Relaxed structures from a DFT study of N on O's site in a stack of amorphous Al2O3 between W(110) electrodes

They can include metastable forms and reference structures, such as a clean host or a free molecule. Learned potentials proposed many of the starting structures, and made any amorphous part.

A periodic cell (Al66NO98W80), relaxed in r2SCAN:
245
Lattice="10.3903 0 0 -0.9665 10.9352 0 0.3801 0.9624 27.1778" pbc="T T T"
W 9.983 0.827 0.032
W 7.029 4.446 0.013
W 4.122 7.758 0.006
W 2.107 0.229 0.07
W 1.898 2.994 0.068
W 6.85 7.126 0.109
W 1.354 8.529 0.11
W 9.197 9.043 0.093
W 6.46 9.88 0.115
W 4.367 5.035 0.171
W 0.728 1.986 2.223
W 8.466 2.665 2.181
W 0.457 4.751 2.189
W 8.227 5.391 2.186
W 2.896 6.794 2.246
W 0.236 7.439 2.229
W 2.656 9.501 2.24
W 7.728 10.871 2.237
W 6.03 0.631 2.264
W 3.401 1.286 2.267
W 5.814 3.354 2.256
W 3.124 4.014 2.257
W 5.565 6.105 2.287
W 7.983 8.123 2.269
W 5.292 8.827 2.28
W -0.014 10.193 2.294
W 2.168 0.279 4.492
W 9.897 0.974 4.498
W 7.251 1.638 4.47
W 4.586 2.332 4.476
W 1.917 3.021 4.476
W 9.659 3.701 4.46
W 7.013 4.377 4.462
W 4.333 5.082 4.48
W 1.682 5.759 4.469
W 9.411 6.441 4.491
W 6.759 7.117 4.493
W 4.094 7.816 4.496
W 1.436 8.485 4.5
W 9.171 9.173 4.511
W 6.52 9.845 4.506
W 3.853 10.536 4.508
W 6.058 0.623 6.735
W 3.372 1.331 6.722
W 0.741 1.977 6.749
W 8.468 2.68 6.72
W 5.795 3.362 6.672
W 3.145 4.033 6.689
W 0.475 4.734 6.699
W 8.196 5.444 6.686
W 5.534 6.091 6.713
W 2.869 6.782 6.743
W 2.646 9.514 6.748
W 0.22 7.478 6.758
W 7.97 8.163 6.762
W 5.312 8.811 6.752
W 0.008 10.191 6.776
W 7.739 10.869 6.757
W 9.607 3.771 8.81
W 1.749 5.687 8.846
W 7.174 1.706 8.933
W 4.548 2.25 8.925
W 1.919 3.059 8.936
W 6.984 4.336 8.909
W 4.307 5.044 8.89
W 9.462 6.459 8.95
W 3.848 10.529 8.876
W 9.845 0.881 8.966
W 6.824 7.075 8.974
W 4.144 7.792 9.05
W 6.56 9.805 9.013
W 1.276 11.111 9.023
W 1.529 8.513 9.059
W 9.163 9.2 9.061
O 0.203 2.521 10.12
N 8.173 0.504 10.292
O 2.927 1.841 10.317
O 0.825 6.885 10.297
O 4.942 9.756 10.387
Al 5.688 3.463 11.118
Al 5.315 6.395 11.141
Al 8.133 4.944 11.19
Al 7.851 7.704 11.293
O 8.664 9.265 11.303
Al 6.169 0.415 11.49
Al 2.18 7.049 11.596
Al 2.011 10.059 11.633
Al 0.138 2.746 11.852
Al 8.02 10.763 12.046
O 6.398 4.974 12.114
O 3.743 6.085 12.129
Al 3.059 1.858 12.195
O 6.329 2.124 12.162
O 9.436 4.062 12.187
O 8.792 6.44 12.151
O 1.773 3.176 12.316
O 4.224 3.338 12.337
O 3.497 11.107 12.321
O 1.014 11.342 12.423
O 9.921 1.268 12.485
O 6.24 7.447 12.56
O 1.65 8.541 12.616
O 6.34 10.402 12.596
O 1.36 5.823 12.658
Al 2.791 4.617 12.825
Al 10.067 5.532 12.975
Al 5.933 8.966 13.482
Al 0.745 0.51 13.726
Al 5.38 2.591 13.667
Al 6.156 5.805 13.68
O 8.83 10.266 13.869
O 4.291 9.26 14.095
O 3.694 1.701 14.218
Al 0.913 8.521 14.276
Al 3.762 11.032 14.367
O 6.132 1.195 14.568
O 0.868 2.16 14.589
O 5.644 4.146 14.574
O 2.919 4.326 14.589
O 9.975 5.082 14.68
O 4.893 6.598 14.756
O 0.895 10.223 14.819
O 8.199 3.068 14.908
O 7.459 5.97 14.91
O 9.73 7.824 14.918
O 6.919 8.589 14.903
Al 9.932 3.317 15.049
Al 3.839 7.957 15.237
Al 8.557 9.204 15.217
O 2.114 7.698 15.274
Al 2.584 2.632 15.362
Al 7.472 1.538 15.74
Al 7.063 4.246 15.813
Al 4.155 4.936 15.834
Al 9.133 6.293 15.798
Al 6.292 7.224 15.994
O 3.377 10.566 16.166
O 9.219 1.263 16.395
Al 1.606 10.479 16.464
O 4.9 8.326 16.647
O 2.024 1.227 16.676
O 0.334 3.421 16.697
O 3.57 3.395 16.729
O 6.188 10.949 16.733
O 6.599 2.765 16.752
O 5.841 5.438 16.773
O 3.249 6.126 16.908
O 8.762 9.652 16.919
Al 1.703 7.188 17.043
Al 0.379 1.694 17.129
O 8.349 4.916 17.057
O 0.151 6.21 17.151
O 7.701 7.283 17.157
Al 4.797 10.018 17.205
O 1.295 8.988 17.34
Al 9.948 4.598 17.727
Al 7.742 11.042 17.744
Al 6.94 5.787 18.197
Al 8.485 8.501 18.312
Al 6.435 2.553 18.438
Al 3.396 3.096 18.444
Al 3.77 6.348 18.643
O 10.355 0.868 18.658
O 2.342 7.372 18.818
O 7.777 1.477 18.895
O 4.768 2.013 18.898
O 5.484 6.742 19.017
O 7.38 9.741 18.996
O 4.671 10.245 18.976
O 6.648 4.216 19.141
O 9.785 3.736 19.221
Al 1.422 8.89 19.197
O 1.829 10.736 19.16
O 1.92 2.577 19.291
O 3.532 4.681 19.267
O -0.34 8.328 19.313
O 7.963 6.971 19.612
Al 1.408 0.889 19.721
Al 3.554 11.366 19.777
Al 8.903 2.163 20.14
Al 6.286 10.472 20.239
Al 0.756 3.758 20.445
Al 9.579 7.061 20.45
Al 6.327 7.294 20.449
Al 6.515 4.145 20.902
O 0.118 5.56 20.908
Al 3.58 4.724 21.064
O 1.837 8.801 21.059
O 5.088 11.669 21.089
O 10.386 2.336 21.153
O 6.099 8.867 21.225
O 7.66 11.494 21.189
O 3.639 0.768 21.323
O 7.688 2.941 21.279
O 3.711 6.43 21.255
O 0.116 10.97 21.257
O 4.896 3.571 21.415
O 6.595 5.834 21.476
O 2.146 3.878 21.616
Al 1.637 10.363 21.912
Al 2.741 7.612 22.069
Al 4.75 1.89 22.16
O 9.48 7.516 22.161
Al 10.283 0.916 22.337
Al 7.406 1.365 22.362
Al -0.053 5.922 22.694
O 3.862 8.814 22.815
Al 7.17 6.08 23.12
Al 5.742 9.059 23.063
O 8.657 5.153 23.213
O 1.552 6.724 23.168
O 6.08 2.108 23.335
Al 2.076 3.247 23.304
O 6.381 10.695 23.415
O 1.167 1.687 23.484
O 8.919 1.903 23.474
O 7.189 7.853 23.467
Al 8.906 8.53 23.54
O 9.021 10.316 23.476
O 3.589 2.08 23.635
O 1.844 10.264 23.671
O 0.513 4.388 23.761
Al 9.208 3.649 24.079
O 3.062 4.583 24.057
O 5.76 5.72 24.079
Al 3.419 9.528 24.443
Al 7.741 11.092 24.508
Al 1.356 11.763 24.582
Al 1.788 5.689 24.676
Al 5.076 1.984 24.821
O 5.113 8.687 24.817
O 9.66 7.644 24.87
Al 4.545 4.735 25.066
O 4 11.125 25.064
Al 5.787 7.11 25.284
O 8.502 4.051 25.713
O 2.792 8.549 25.846
O 7.858 9.761 25.845
O 8.623 1.327 25.925
W 9.872 7.34 26.715
W 7.606 2.66 27.148
W 2.078 6.662 27.104
W 5.032 3.223 27.174
W 10.074 4.61 27.161
W 4.238 11.428 27.153

A periodic cell (Al66NO98W80), relaxed in r2SCAN:
245
Lattice="10.3903 0 0 -0.9665 10.9352 0 0.3801 0.9624 27.1778" pbc="T T T"
W 9.988 0.834 0.013
W 1.904 3.006 0.044
W 2.109 0.241 0.058
W 6.856 7.135 0.094
W 1.352 8.54 0.091
W 9.196 9.054 0.076
W 6.458 9.892 0.1
W 4.377 5.047 0.158
W 6.03 0.645 2.248
W 3.401 1.3 2.247
W 0.725 2 2.2
W 8.465 2.679 2.163
W 5.818 3.367 2.238
W 3.123 4.023 2.235
W 0.457 4.76 2.168
W 8.23 5.404 2.164
W 2.894 6.804 2.225
W 0.236 7.45 2.205
W 7.983 8.137 2.25
W 2.659 9.51 2.218
W 7.725 10.887 2.216
W 5.566 6.115 2.269
W 5.292 8.837 2.259
W -0.012 10.206 2.273
W 7.248 1.656 4.449
W 9.654 3.72 4.438
W 7.013 4.394 4.447
W 1.679 5.775 4.442
W 2.171 0.298 4.458
W 9.898 0.994 4.467
W 4.586 2.35 4.461
W 1.918 3.036 4.453
W 4.331 5.101 4.459
W 9.412 6.454 4.466
W 6.76 7.131 4.468
W 4.096 7.827 4.47
W 1.44 8.504 4.478
W 9.173 9.19 4.485
W 6.515 9.865 4.484
W 3.855 10.553 4.48
W 5.791 3.396 6.646
W 6.036 0.652 6.717
W 3.368 1.331 6.7
W 0.729 2.01 6.702
W 8.449 2.706 6.701
W 3.136 4.057 6.658
W 0.468 4.756 6.682
W 8.19 5.473 6.679
W 5.542 6.116 6.69
W 2.864 6.806 6.717
W 0.226 7.484 6.718
W 7.966 8.176 6.729
W 5.311 8.835 6.712
W 2.643 9.529 6.712
W 0 10.218 6.749
W 7.717 10.899 6.731
W 9.574 3.768 8.8
W 1.727 5.705 8.822
W 9.859 0.981 8.934
W 7.064 1.767 8.899
W 4.466 2.356 8.881
W 1.875 3.101 8.921
W 6.975 4.384 8.906
W 4.293 5.058 8.874
W 9.465 6.526 8.923
W 4.128 7.815 8.948
W 9.231 9.259 8.925
W 3.893 10.482 8.906
W 6.808 7.182 8.985
W 6.597 9.829 8.984
W 1.327 11.164 8.985
W 1.572 8.571 9.083
O 0.21 2.536 10.13
N 8.111 10.582 10.186
O 5.485 11.084 10.206
O 2.912 1.869 10.31
O 0.831 6.893 10.28
Al 5.614 3.499 11.096
Al 5.274 6.428 11.135
Al 8.096 4.778 11.239
Al 7.919 7.613 11.382
Al 2.133 7.036 11.607
Al 2.041 10.027 11.635
Al 6.208 0.504 11.919
Al 0.13 2.655 11.869
O 6.334 4.943 12.116
O 3.688 6.081 12.104
O 8.732 6.228 12.145
O 8.798 8.876 12.109
Al 3.011 1.892 12.165
O 6.34 2.222 12.205
Al 8.229 10.502 12.184
O 1.741 3.174 12.324
O 9.402 3.915 12.256
O 9.987 1.137 12.441
O 4.186 3.323 12.352
O 3.553 11.044 12.392
O 1.075 11.333 12.448
O 6.188 7.384 12.586
O 1.676 8.522 12.633
O 6.444 10.347 12.605
O 1.311 5.8 12.659
Al 2.752 4.621 12.835
Al 10.038 5.424 12.985
Al 5.986 8.914 13.509
Al 5.324 2.613 13.711
Al 6.148 5.787 13.682
Al 0.805 0.514 13.791
O 4.342 9.253 14.134
O 8.818 10.448 14.143
O 3.702 1.7 14.271
Al 0.912 8.497 14.278
Al 3.732 11.009 14.436
O 6.141 1.157 14.518
O 0.879 2.174 14.587
O 5.628 4.139 14.603
O 2.911 4.325 14.595
O 9.967 5.054 14.705
O 4.884 6.57 14.777
O 0.977 10.209 14.812
O 8.192 3.041 14.915
O 7.454 5.942 14.92
O 6.945 8.552 14.935
O 9.74 7.827 14.967
Al 9.925 3.288 15.079
O 2.121 7.682 15.282
Al 3.847 7.941 15.25
Al 8.567 9.194 15.288
Al 2.567 2.64 15.387
Al 7.481 1.512 15.739
Al 7.061 4.226 15.827
Al 4.151 4.935 15.844
Al 9.133 6.282 15.809
Al 6.296 7.194 16.013
O 3.382 10.558 16.213
O 9.209 1.297 16.466
Al 1.603 10.466 16.494
O 1.997 1.208 16.688
O 6.58 2.731 16.745
O 0.358 3.416 16.712
O 3.561 3.392 16.74
O 4.905 8.301 16.667
O 6.194 10.923 16.725
O 5.844 5.421 16.791
O 3.246 6.114 16.923
O 8.771 9.648 16.982
O 8.35 4.89 17.067
Al 1.701 7.175 17.05
Al 0.374 1.702 17.196
O 0.15 6.197 17.165
O 7.709 7.262 17.173
Al 4.811 9.991 17.227
O 1.287 8.969 17.35
Al 9.952 4.588 17.735
Al 7.734 11.031 17.769
Al 6.941 5.771 18.211
Al 8.476 8.484 18.345
Al 6.429 2.536 18.438
Al 3.395 3.092 18.455
O 10.333 0.873 18.718
Al 3.769 6.339 18.654
O 2.342 7.363 18.829
O 7.757 1.45 18.908
O 4.761 2.001 18.901
O 5.485 6.729 19.027
O 7.358 9.723 19.014
O 4.667 10.232 18.99
O 6.648 4.196 19.142
O 9.788 3.719 19.224
Al 1.416 8.875 19.207
O 1.819 10.726 19.16
O 1.915 2.565 19.287
O 3.532 4.673 19.277
O -0.342 8.315 19.333
O 7.96 6.963 19.625
Al 1.409 0.884 19.753
Al 3.543 11.356 19.775
Al 8.917 2.128 20.133
Al 6.275 10.463 20.252
Al 0.751 3.751 20.453
Al 9.577 7.047 20.461
Al 6.319 7.282 20.461
Al 6.523 4.127 20.904
O 0.115 5.547 20.915
Al 3.586 4.715 21.073
O 1.84 8.792 21.064
O 5.079 11.661 21.101
O 10.396 2.319 21.156
O 6.093 8.854 21.236
O 7.659 11.479 21.194
O 3.63 0.761 21.32
O 7.7 2.926 21.273
O 3.719 6.423 21.261
O 0.116 10.95 21.274
O 4.901 3.558 21.413
O 6.599 5.818 21.477
O 2.148 3.867 21.614
Al 1.64 10.35 21.919
Al 2.744 7.603 22.072
Al 4.755 1.877 22.156
O 9.475 7.505 22.168
Al 10.286 0.905 22.346
Al 7.41 1.363 22.361
Al -0.053 5.914 22.7
O 3.86 8.81 22.817
Al 7.173 6.071 23.119
Al 5.739 9.058 23.067
O 8.659 5.144 23.211
O 1.552 6.718 23.167
O 6.086 2.111 23.332
Al 2.08 3.238 23.303
O 6.38 10.693 23.413
O 1.168 1.681 23.487
O 8.923 1.896 23.469
O 7.186 7.844 23.478
Al 8.905 8.526 23.544
O 9.019 10.31 23.477
O 3.592 2.075 23.628
O 1.844 10.257 23.675
O 0.515 4.38 23.756
O 3.065 4.58 24.045
Al 9.211 3.641 24.074
O 5.755 5.721 24.07
Al 3.418 9.529 24.439
Al 7.741 11.093 24.503
Al 1.357 11.758 24.584
Al 1.79 5.68 24.674
Al 5.077 1.989 24.813
O 5.114 8.693 24.817
O 9.669 7.647 24.867
Al 4.545 4.738 25.057
O 3.999 11.128 25.053
Al 5.803 7.116 25.269
O 8.501 4.053 25.701
O 2.792 8.546 25.838
O 7.856 9.765 25.835
O 8.62 1.336 25.911
W 9.88 7.347 26.715
W 7.606 2.67 27.131
W 10.079 4.624 27.143
W 2.092 6.681 27.088
W 4.241 11.437 27.14
W 5.034 3.231 27.159
W 7.412 5.419 27.17
W 4.515 8.726 27.164

A periodic cell (Al66NO98W80), relaxed in r2SCAN:
245
Lattice="10.3903 0 0 -0.9665 10.9352 0 0.3801 0.9624 27.1778" pbc="T T T"
W 10.021 0.797 0.003
W 1.933 2.965 0.045
W 2.143 0.197 0.053
W 6.885 7.094 0.084
W 1.38 8.497 0.092
W 9.23 9.011 0.068
W 6.493 9.845 0.092
W 4.401 5.008 0.157
W 6.066 0.594 2.237
W 3.436 1.251 2.243
W 0.762 1.953 2.196
W 8.501 2.63 2.154
W 5.852 3.318 2.226
W 3.158 3.98 2.236
W 0.494 4.716 2.163
W 8.264 5.356 2.161
W 2.929 6.761 2.226
W 0.272 7.403 2.203
W 8.02 8.084 2.24
W 5.328 8.788 2.249
W 2.693 9.467 2.217
W 7.763 10.835 2.208
W 5.601 6.067 2.261
W 0.022 10.158 2.268
W 7.289 1.601 4.425
W 1.958 2.984 4.45
W 9.698 3.662 4.432
W 7.049 4.341 4.428
W 4.373 5.04 4.45
W 1.717 5.722 4.446
W 2.206 0.246 4.466
W 9.939 0.935 4.461
W 4.624 2.294 4.452
W 9.453 6.397 4.46
W 6.794 7.079 4.468
W 4.132 7.769 4.465
W 1.475 8.453 4.477
W 9.217 9.128 4.478
W 6.557 9.809 4.473
W 3.893 10.49 4.476
W 5.84 3.313 6.637
W 6.095 0.589 6.692
W 3.411 1.275 6.705
W 0.778 1.939 6.716
W 8.508 2.646 6.662
W 3.179 3.997 6.658
W 0.515 4.697 6.675
W 8.237 5.395 6.655
W 5.574 6.042 6.685
W 2.918 6.745 6.71
W 0.268 7.432 6.732
W 8.023 8.11 6.719
W 5.36 8.772 6.733
W 2.686 9.467 6.721
W 7.78 10.825 6.694
W 0.049 10.15 6.752
W 9.619 3.71 8.788
W 1.814 5.652 8.825
W 9.894 0.904 8.883
W 7.259 1.537 8.866
W 4.543 2.3 8.89
W 1.952 3.04 8.909
W 7.045 4.265 8.879
W 4.369 4.988 8.876
W 9.539 6.426 8.928
W 6.609 9.676 8.918
W 3.915 10.471 8.905
W 6.904 6.973 8.955
W 4.183 7.752 9.031
W 9.185 9.213 8.972
W 1.356 11.074 9.016
W 1.595 8.484 9.063
N 5.69 1.058 10.072
O 0.245 2.465 10.1
O 4.995 9.375 10.205
O 2.927 1.812 10.316
O 0.864 6.843 10.28
Al 8.099 4.967 11.149
Al 5.662 3.535 11.171
Al 5.274 6.44 11.168
Al 7.891 7.71 11.231
O 8.669 9.248 11.477
Al 2.131 7.075 11.631
Al 1.977 10.075 11.655
Al 6.073 0.605 11.798
Al 0.078 2.737 11.821
O 6.312 5.04 12.119
O 3.675 6.117 12.146
Al 2.982 1.928 12.159
O 9.388 4.055 12.175
O 8.74 6.432 12.165
O 6.335 2.29 12.318
O 1.702 3.212 12.309
O 4.157 3.356 12.37
Al 8.127 10.634 12.357
O 1.969 0.45 12.454
O 9.888 1.246 12.475
O 6.348 10.448 12.55
O 3.476 11.095 12.465
O 6.147 7.48 12.571
O 1.298 5.853 12.69
O 1.606 8.57 12.651
Al 2.726 4.655 12.849
Al 10.01 5.523 12.977
Al 5.883 8.991 13.474
Al 6.116 5.863 13.686
Al 0.796 0.564 13.803
Al 5.285 2.652 13.759
O 8.837 10.351 14.021
O 4.274 9.298 14.148
O 3.656 1.748 14.307
Al 0.897 8.546 14.315
Al 3.688 11.062 14.446
O 6.087 1.204 14.592
O 0.838 2.207 14.601
O 5.589 4.201 14.618
O 2.871 4.367 14.614
O 9.926 5.103 14.692
O 4.86 6.631 14.784
O 8.158 3.092 14.928
O 7.425 6.007 14.918
O 6.898 8.633 14.89
O 0.917 10.26 14.851
O 9.707 7.864 14.954
Al 9.89 3.343 15.071
O 2.095 7.718 15.303
Al 3.818 7.986 15.276
Al 8.527 9.207 15.3
Al 2.536 2.687 15.407
Al 7.435 1.568 15.765
Al 7.028 4.283 15.831
Al 9.103 6.32 15.816
Al 4.128 4.978 15.852
Al 6.271 7.251 16.005
O 3.345 10.59 16.233
O 9.188 1.31 16.432
Al 1.575 10.514 16.535
O 1.971 1.261 16.701
O 0.315 3.458 16.707
O 4.895 8.352 16.672
O 6.167 10.971 16.747
O 6.556 2.796 16.765
O 3.541 3.437 16.752
O 5.826 5.478 16.794
O 3.234 6.16 16.939
O 8.752 9.695 16.97
O 8.324 4.946 17.07
Al 1.681 7.205 17.069
O 7.7 7.325 17.146
Al 0.34 1.743 17.184
O 0.127 6.233 17.166
Al 4.784 10.036 17.236
O 1.253 8.998 17.36
Al 9.923 4.627 17.742
Al 7.71 11.074 17.775
Al 6.92 5.813 18.215
Al 8.462 8.524 18.343
Al 6.41 2.579 18.453
Al 3.379 3.121 18.46
O 10.31 0.904 18.702
Al 3.747 6.372 18.685
O 2.312 7.391 18.84
O 7.748 1.498 18.899
O 4.745 2.029 18.904
O 5.469 6.768 19.029
O 7.342 9.757 19.01
O 4.646 10.254 19
O 1.796 10.764 19.141
O 9.767 3.745 19.224
O 6.63 4.236 19.151
Al 1.392 8.908 19.216
O 1.893 2.598 19.281
O 3.52 4.696 19.285
O -0.366 8.346 19.337
O 7.946 6.981 19.606
Al 1.381 0.919 19.749
Al 3.522 11.382 19.773
Al 8.899 2.156 20.136
Al 6.258 10.475 20.264
Al 0.743 3.771 20.448
Al 9.563 7.061 20.455
Al 6.309 7.299 20.466
Al 6.513 4.149 20.914
O 0.111 5.564 20.905
O 6.036 0.747 21.104
O 10.392 2.328 21.14
Al 3.577 4.732 21.082
O 1.835 8.822 21.06
O 3.71 6.447 21.232
O 6.089 8.87 21.238
O 7.645 11.497 21.186
O 3.615 0.783 21.316
O 7.69 2.946 21.278
O 0.104 10.963 21.261
O 4.893 3.576 21.42
O 6.598 5.839 21.478
O 2.14 3.877 21.61
Al 1.626 10.374 21.924
Al 2.74 7.623 22.062
Al 4.754 1.886 22.158
O 9.475 7.513 22.162
Al 10.277 0.914 22.341
Al 7.408 1.373 22.369
Al -0.051 5.927 22.697
O 3.862 8.815 22.812
Al 7.181 6.074 23.122
Al 5.743 9.056 23.075
O 8.665 5.144 23.203
O 1.561 6.722 23.15
O 6.083 2.117 23.335
Al 2.083 3.239 23.298
O 6.385 10.693 23.41
O 1.169 1.681 23.476
O 8.927 1.9 23.459
O 7.195 7.845 23.469
O 9.026 10.307 23.464
O 3.591 2.069 23.629
Al 8.912 8.521 23.552
O 0.523 4.385 23.748
O 1.842 10.258 23.675
O 3.079 4.581 24.025
Al 9.221 3.641 24.067
O 5.764 5.706 24.064
Al 3.421 9.519 24.441
Al 7.749 11.069 24.5
Al 1.349 11.756 24.587
Al 1.805 5.681 24.66
Al 5.078 1.97 24.817
O 9.686 7.61 24.85
O 5.122 8.67 24.809
O 4.022 11.108 25.042
Al 4.553 4.717 25.055
Al 5.804 7.092 25.272
O 8.519 4.027 25.696
O 2.813 8.518 25.83
O 7.884 9.725 25.814
O 8.65 1.299 25.904
W 9.907 7.304 26.702
W 7.637 2.628 27.127
W 10.11 4.579 27.136
W 2.112 6.632 27.079
W 4.272 11.399 27.132
W 5.061 3.193 27.156
W 7.439 5.374 27.165
W 4.538 8.69 27.165
